Relaxed point defects in Bi2SO6 (C2/c)

Each is one defect in a periodic cell, named by the atoms that it adds and removes. Nearby atoms may have rearranged, and its site needn't be the most stable one. Unless it was free, the lattice is the bulk crystal's, which may come from another functional.

Co in place of one Bi atom (Bi19CoO60S10, atomic moments summing to 2 μB), loosely relaxed in r2SCAN:
90
Lattice="-7.1134 6.3441 -0.0116 -4.7527 -6.3441 -7.8548 -2.3607 -8.4588 7.8432" pbc="T T T"
O -5.236 -5.265 -7.116
O -8.544 -1.761 -6.836
O -6.575 -3.549 -6.113
S -5.392 -4.429 -5.922
O -11.346 -1.6 -5.57
O -9.074 0.129 -5.077
O -9.187 -4.119 -4.891
O -5.768 -9.589 -4.746
O -5.626 -5.289 -4.741
Bi -8.157 -6.362 -4.629
Bi -8.112 -2.151 -4.607
Bi -3.8 -6.329 -3.333
Bi -10.905 -4.184 -3.308
Bi -3.744 -2.09 -3.256
O -6.158 -7.389 -3.122
O -6.234 -3.134 -3.145
O -6.247 1.076 -3.132
O -9.865 -6.426 -2.972
O -9.857 -2.219 -2.979
O -9.791 1.965 -3.045
O -7.687 -4.824 -2.266
O -7.744 3.52 -2.313
O -7.76 -8.943 -2.247
O -7.704 -0.575 -2.205
S -6.585 -12.482 -2.011
S -6.495 -8.241 -1.962
S -6.481 -4.025 -1.994
S -6.48 0.206 -1.965
O -12.47 -6.899 -1.832
O -5.285 -4.867 -1.766
O -5.379 -9.166 -1.689
O -5.293 -0.639 -1.728
O -10.425 -0.182 -1.054
O -10.373 -4.355 -1.007
O -3.216 -2.261 -0.983
O -6.812 -11.618 -0.83
O -10.357 -8.462 -0.791
O -6.693 -7.372 -0.78
O -6.703 -3.196 -0.792
O -6.672 1.06 -0.763
Bi -9.322 -10.543 -0.655
Bi -9.285 -6.318 -0.717
Bi -2.2 -4.19 -0.668
Bi -9.362 -2.124 -0.705
Bi -2.128 0.05 -0.638
Bi -4.928 -6.411 0.631
Bi -12.093 -4.353 0.611
Bi -4.936 -2.171 0.636
Bi -4.98 2.088 0.643
O -7.285 -9.543 0.804
O -7.345 -5.312 0.814
O -7.415 -1.094 0.785
O -7.576 3.148 0.763
Co -11.137 -8.395 0.913
O -3.932 -8.441 0.892
O -10.984 -6.478 0.894
O -3.866 -4.133 0.931
O -3.958 0.153 0.986
O -8.718 -7.812 1.656
O -8.882 -3.703 1.694
O -1.865 -1.481 1.692
O -8.95 0.506 1.68
S -7.696 -0.223 1.938
S -7.573 -8.67 1.968
S -7.645 -4.454 1.973
S -7.8 4 1.961
O -6.532 -12.101 2.166
O -6.492 -3.566 2.244
O -6.555 0.681 2.185
O -6.366 -7.877 2.284
O -11.525 -4.176 2.906
O -4.428 -6.223 2.997
O -4.531 -1.94 2.96
O -7.895 -9.525 3.13
O -7.875 -1.069 3.148
O -7.849 -5.305 3.168
Bi -3.399 -8.525 3.253
Bi -10.47 -6.33 3.299
Bi -3.408 -4.247 3.268
Bi -6.087 -6.283 4.587
Bi -6.183 -2.046 4.564
O -1.689 -5.262 4.653
O -8.733 -3.162 4.667
O -5.017 -8.601 4.858
O -5.084 -4.305 4.933
O -3.027 -6.983 5.634
S -8.988 -4.008 5.868
O -7.758 -4.747 6.195
O -5.606 -6.356 6.952
O -9.388 -3.158 6.985

Co in place of one Bi atom (Bi19CoO60S10, charge +2, atomic moments summing to 3.8 μB), relaxed in r2SCAN:
90
Lattice="-7.1134 6.3441 -0.0116 -4.7527 -6.3441 -7.8548 -2.3607 -8.4588 7.8432" pbc="T T T"
O -5.232 -5.264 -7.108
O -8.425 -1.657 -6.801
O -6.585 -3.553 -6.114
S -5.39 -4.426 -5.915
O -11.313 -1.617 -5.562
O -8.962 0.169 -5.108
O -9.179 -4.137 -4.886
O -5.767 -9.585 -4.743
Bi -8.144 -6.378 -4.652
O -5.637 -5.289 -4.733
Bi -8.117 -2.213 -4.527
Bi -3.847 -6.306 -3.291
Bi -10.932 -4.194 -3.327
O -6.33 -3.138 -3.17
Bi -3.76 -2.077 -3.228
O -6.1 -7.39 -3.101
O -6.264 1.074 -3.135
O -9.863 -6.41 -2.98
O -9.803 1.993 -3.03
O -9.85 -2.242 -2.948
O -7.71 3.528 -2.357
O -7.755 -8.937 -2.301
O -7.711 -4.87 -2.268
O -7.726 -0.573 -2.194
S -6.608 -12.484 -2.023
S -6.499 -8.247 -1.961
S -6.527 -4.03 -2.002
S -6.494 0.2 -1.967
O -12.472 -6.837 -1.769
O -5.302 -4.831 -1.802
O -5.308 -0.651 -1.744
O -5.4 -9.182 -1.645
O -3.387 -6.528 -1.044
O -10.36 -4.315 -0.99
O -3.2 -2.256 -0.992
O -6.936 -11.598 -0.868
O -6.744 -7.375 -0.786
Bi -9.236 -6.229 -0.779
O -6.76 -3.207 -0.807
O -6.665 1.055 -0.761
Bi -9.257 -10.651 -0.716
O -10.273 -8.41 -0.717
Bi -9.382 -2.1 -0.691
Bi -2.197 -4.197 -0.643
Bi -2.088 0.03 -0.629
Bi -4.984 -10.606 0.63
Bi -4.977 -6.404 0.641
Bi -4.954 -2.172 0.631
Bi -4.997 2.035 0.64
O -7.299 -9.573 0.8
O -7.396 -5.316 0.799
O -7.354 -1.1 0.8
O -7.559 3.141 0.765
O -4.022 -8.473 0.904
O -10.876 -6.479 0.927
O -3.876 -4.157 0.911
Co -10.796 -8.328 1.014
O -3.958 0.123 0.975
O -8.826 -7.878 1.59
O -8.9 -3.667 1.678
O -1.836 -1.474 1.685
O -8.937 0.461 1.685
S -7.657 -0.224 1.939
S -7.649 -8.72 1.957
S -7.691 -4.454 1.968
S -7.775 3.998 1.963
O -6.534 -12.098 2.174
O -6.539 0.716 2.178
O -6.517 -7.848 2.287
O -6.509 -3.615 2.263
O -11.522 -4.167 2.914
O -4.549 -1.95 2.935
O -4.446 -6.26 2.984
O -7.998 -9.56 3.109
O -7.936 -5.324 3.146
Bi -3.387 -4.282 3.249
O -7.805 -1.06 3.165
Bi -3.391 -8.481 3.27
Bi -10.456 -6.202 3.402
Bi -6.163 -2.025 4.518
Bi -6.106 -6.308 4.592
O -1.693 -5.279 4.633
O -8.684 -3.144 4.665
O -5.034 -8.591 4.838
O -5.036 -4.346 4.933
O -3.013 -7.031 5.593
S -8.947 -3.999 5.851
O -7.726 -4.749 6.185
O -5.563 -6.35 6.94
O -9.378 -3.179 6.975

Co in place of one Bi atom (Bi19CoO60S10, charge -2, atomic moments summing to 2 μB), loosely relaxed in r2SCAN:
90
Lattice="-7.1134 6.3441 -0.0116 -4.7527 -6.3441 -7.8548 -2.3607 -8.4588 7.8432" pbc="T T T"
O -5.155 -5.292 -7.112
O -8.643 -2.155 -6.928
O -6.514 -3.601 -6.108
S -5.319 -4.454 -5.926
O -11.301 -1.592 -5.51
O -9.202 -4.148 -4.9
O -9.1 0.098 -4.806
O -5.749 -9.58 -4.736
O -5.528 -5.307 -4.734
Bi -8.124 -2.133 -4.67
Bi -8.144 -6.351 -4.626
Bi -10.837 -0.004 -3.388
Bi -10.883 -4.196 -3.299
O -6.225 -7.369 -3.156
Bi -3.741 -2.086 -3.246
O -6.242 -3.149 -3.136
O -6.29 1.051 -3.148
O -9.845 -6.406 -3.009
O -2.742 -4.294 -2.977
O -9.825 -2.235 -2.983
O -7.696 -9.038 -2.282
O -7.746 3.552 -2.309
O -7.709 -4.819 -2.248
O -7.719 -0.643 -2.229
S -6.541 -12.473 -2.006
S -6.491 -8.243 -2
S -6.511 -4.008 -1.966
S -6.545 0.203 -1.964
O -12.42 -6.897 -1.836
O -5.312 -9.087 -1.732
O -5.326 -4.835 -1.682
O -5.334 -0.592 -1.677
O -10.267 -8.519 -1.04
O -10.36 -4.349 -1.025
O -3.239 -2.209 -0.965
O -10.344 -0.1 -0.978
O -6.752 -11.627 -0.815
O -6.731 -7.395 -0.809
O -6.774 -3.144 -0.793
O -6.823 1.075 -0.809
Bi -9.309 -6.329 -0.686
Bi -2.211 -4.195 -0.667
Bi -9.325 -2.092 -0.703
Bi -9.342 -10.515 -0.645
Bi -2.154 0.045 -0.626
Bi -4.911 -6.384 0.618
Bi -12.03 -4.361 0.64
Bi -4.951 2.172 0.628
Bi -4.933 -2.12 0.666
O -7.421 -9.538 0.771
O -7.428 -5.315 0.775
O -7.484 -1.078 0.775
O -7.481 3.159 0.794
O -3.884 -8.363 0.935
O -3.893 -4.112 0.936
Co -10.911 -8.51 0.999
O -10.891 -6.228 0.964
O -3.889 0.116 0.984
O -8.871 -7.845 1.661
O -8.9 -3.651 1.669
O -1.796 -1.474 1.684
O -8.957 0.597 1.651
S -7.677 -8.688 1.944
S -7.689 -4.448 1.941
S -7.76 -0.216 1.946
S -7.749 4.005 1.981
O -6.472 -12.098 2.161
O -6.505 -7.849 2.227
O -6.509 -3.604 2.201
O -6.576 0.605 2.234
O -4.434 -10.475 2.963
O -4.431 -6.25 2.972
O -4.443 -1.976 2.952
O -7.959 -9.537 3.114
O -7.923 -5.302 3.125
O -8.035 -1.079 3.112
Bi -3.392 -8.488 3.262
Bi -10.498 -6.344 3.291
Bi -3.415 -4.229 3.276
Bi -6.11 -6.308 4.592
O -1.643 -5.245 4.669
O -8.689 -3.162 4.683
Bi -6.162 -2.051 4.653
O -5.049 -8.563 4.874
O -5.099 -4.33 4.888
O -2.977 -6.975 5.633
S -8.965 -4.011 5.872
O -7.749 -4.8 6.17
O -5.614 -6.432 6.873
O -9.318 -3.171 7.004

Co in place of one Bi atom (Bi19CoO60S10, charge -1, atomic moments summing to 2.9 μB), loosely relaxed in r2SCAN:
90
Lattice="-7.1134 6.3441 -0.0116 -4.7527 -6.3441 -7.8548 -2.3607 -8.4588 7.8432" pbc="T T T"
O -5.16 -5.292 -7.105
O -8.536 -1.958 -6.853
O -6.535 -3.614 -6.101
S -5.331 -4.454 -5.916
O -11.313 -1.612 -5.541
O -9.184 -4.133 -4.881
O -9.1 0.104 -4.907
O -5.774 -9.581 -4.745
O -5.534 -5.319 -4.733
Bi -8.151 -6.364 -4.633
Bi -8.089 -2.178 -4.614
Bi -10.84 -0.008 -3.393
Bi -10.895 -4.192 -3.291
Bi -3.741 -2.087 -3.257
O -6.202 -7.373 -3.152
O -6.223 -3.158 -3.13
O -6.27 1.064 -3.141
O -9.845 -6.413 -2.987
O -9.834 -2.23 -2.964
O -9.826 2.024 -3.022
O -7.723 -9.013 -2.293
O -7.722 3.535 -2.313
O -7.701 -4.816 -2.238
O -7.712 -0.589 -2.189
S -6.554 -12.483 -2
S -6.498 -8.249 -2.002
S -6.489 -4.023 -1.962
S -6.5 0.212 -1.954
O -12.437 -6.908 -1.82
O -5.342 -9.121 -1.727
O -5.309 -4.861 -1.697
O -5.305 -0.618 -1.709
O -10.368 -4.343 -1.014
O -3.222 -2.235 -0.991
O -10.373 -0.134 -1.004
O -10.289 -8.5 -0.941
O -6.766 -11.628 -0.814
O -6.729 -7.401 -0.809
O -6.735 -3.163 -0.784
O -6.705 1.084 -0.779
Bi -9.313 -10.539 -0.662
Bi -9.277 -6.306 -0.704
Bi -2.207 -4.209 -0.668
Bi -9.336 -2.088 -0.687
Bi -2.145 0.057 -0.624
Bi -4.917 -6.4 0.607
Bi -12.051 -4.358 0.633
Bi -4.934 2.155 0.646
Bi -4.945 -2.144 0.658
O -7.446 -9.552 0.76
O -7.413 -5.319 0.786
O -7.422 -1.075 0.789
O -7.535 3.153 0.774
Co -11.164 -8.391 0.921
O -3.897 -8.384 0.932
O -10.95 -6.288 0.927
O -3.876 -4.122 0.926
O -3.914 0.151 0.984
O -8.931 -7.876 1.626
O -8.888 -3.657 1.68
O -1.819 -1.463 1.68
O -8.948 0.548 1.668
S -7.722 -8.693 1.926
S -7.673 -4.446 1.949
S -7.713 -0.209 1.952
S -7.777 4 1.968
O -6.484 -12.098 2.158
O -6.548 -7.859 2.213
O -6.492 -3.602 2.206
O -6.559 0.666 2.219
O -4.41 -10.487 2.95
O -4.45 -6.257 2.973
O -4.466 -1.974 2.954
O -7.998 -9.543 3.099
O -7.897 -5.298 3.139
O -7.933 -1.068 3.136
Bi -3.38 -8.487 3.252
Bi -10.475 -6.329 3.31
Bi -3.416 -4.257 3.266
Bi -6.106 -6.306 4.569
Bi -6.163 -2.049 4.647
O -1.65 -5.261 4.672
O -8.691 -3.159 4.687
O -5.033 -8.573 4.862
O -5.098 -4.327 4.892
O -2.993 -6.982 5.638
S -8.962 -4.004 5.88
O -7.734 -4.764 6.198
O -5.611 -6.394 6.901
O -9.347 -3.16 7.004

Co in place of one Bi atom (Bi19CoO60S10, charge +1, atomic moments summing to 2.9 μB), loosely relaxed in r2SCAN:
90
Lattice="-7.1134 6.3441 -0.0116 -4.7527 -6.3441 -7.8548 -2.3607 -8.4588 7.8432" pbc="T T T"
O -5.244 -5.255 -7.115
O -8.541 -1.709 -6.833
O -6.579 -3.531 -6.117
S -5.396 -4.419 -5.921
O -11.336 -1.606 -5.566
O -9.047 0.153 -5.129
O -9.17 -4.125 -4.886
O -5.767 -9.59 -4.743
O -5.642 -5.28 -4.741
Bi -8.156 -6.37 -4.639
Bi -8.107 -2.179 -4.57
Bi -3.826 -6.314 -3.302
Bi -10.902 -4.199 -3.308
O -6.311 -3.132 -3.171
Bi -3.752 -2.084 -3.247
O -6.135 -7.395 -3.11
O -6.253 1.077 -3.139
O -9.869 -6.425 -2.969
O -9.838 -2.237 -2.969
O -9.785 1.961 -3.045
O -7.763 -8.936 -2.253
O -7.7 -4.859 -2.262
O -7.73 3.515 -2.347
O -7.71 -0.574 -2.209
S -6.61 -12.477 -2.019
S -6.497 -8.242 -1.952
S -6.512 -4.027 -2.007
S -6.483 0.203 -1.973
O -12.485 -6.861 -1.798
O -5.29 -4.835 -1.807
O -5.389 -9.175 -1.664
O -5.297 -0.645 -1.743
O -10.467 -0.192 -1.057
O -10.359 -4.343 -0.998
O -3.201 -2.263 -0.982
O -6.896 -11.597 -0.854
O -6.708 -7.365 -0.778
O -6.729 -3.202 -0.806
O -6.666 1.056 -0.767
Bi -9.294 -10.585 -0.678
O -10.352 -8.444 -0.742
Bi -9.268 -6.291 -0.73
Bi -2.193 -4.196 -0.655
Bi -9.366 -2.125 -0.702
Bi -2.112 0.032 -0.636
Bi -4.996 -10.635 0.622
Bi -4.948 -6.406 0.649
Bi -4.943 -2.168 0.632
Bi -4.991 2.062 0.641
O -7.247 -9.546 0.814
O -7.357 -5.311 0.811
O -7.383 -1.097 0.794
O -7.573 3.145 0.764
O -3.974 -8.463 0.888
Co -11.071 -8.384 0.936
O -10.958 -6.519 0.897
O -3.868 -4.14 0.92
O -3.958 0.144 0.98
O -8.691 -7.814 1.646
O -8.89 -3.696 1.691
O -1.857 -1.48 1.694
O -8.941 0.486 1.681
S -7.674 -0.221 1.938
S -7.561 -8.674 1.979
S -7.661 -4.455 1.976
S -7.792 3.998 1.964
O -6.535 -12.097 2.169
O -6.545 0.7 2.184
O -6.355 -7.885 2.312
O -6.498 -3.584 2.258
O -11.527 -4.178 2.905
O -4.546 -1.939 2.949
O -4.425 -6.228 2.998
O -7.901 -9.535 3.131
O -7.878 -5.316 3.164
O -7.842 -1.061 3.158
Bi -3.398 -8.513 3.266
Bi -10.461 -6.286 3.339
Bi -3.394 -4.255 3.26
Bi -6.179 -2.032 4.535
Bi -6.085 -6.293 4.594
O -1.7 -5.266 4.64
O -8.72 -3.151 4.659
O -5.018 -8.61 4.854
O -5.052 -4.326 4.948
O -3.032 -7.004 5.612
S -8.976 -4.008 5.85
O -7.746 -4.745 6.184
O -5.583 -6.343 6.958
O -9.398 -3.176 6.971
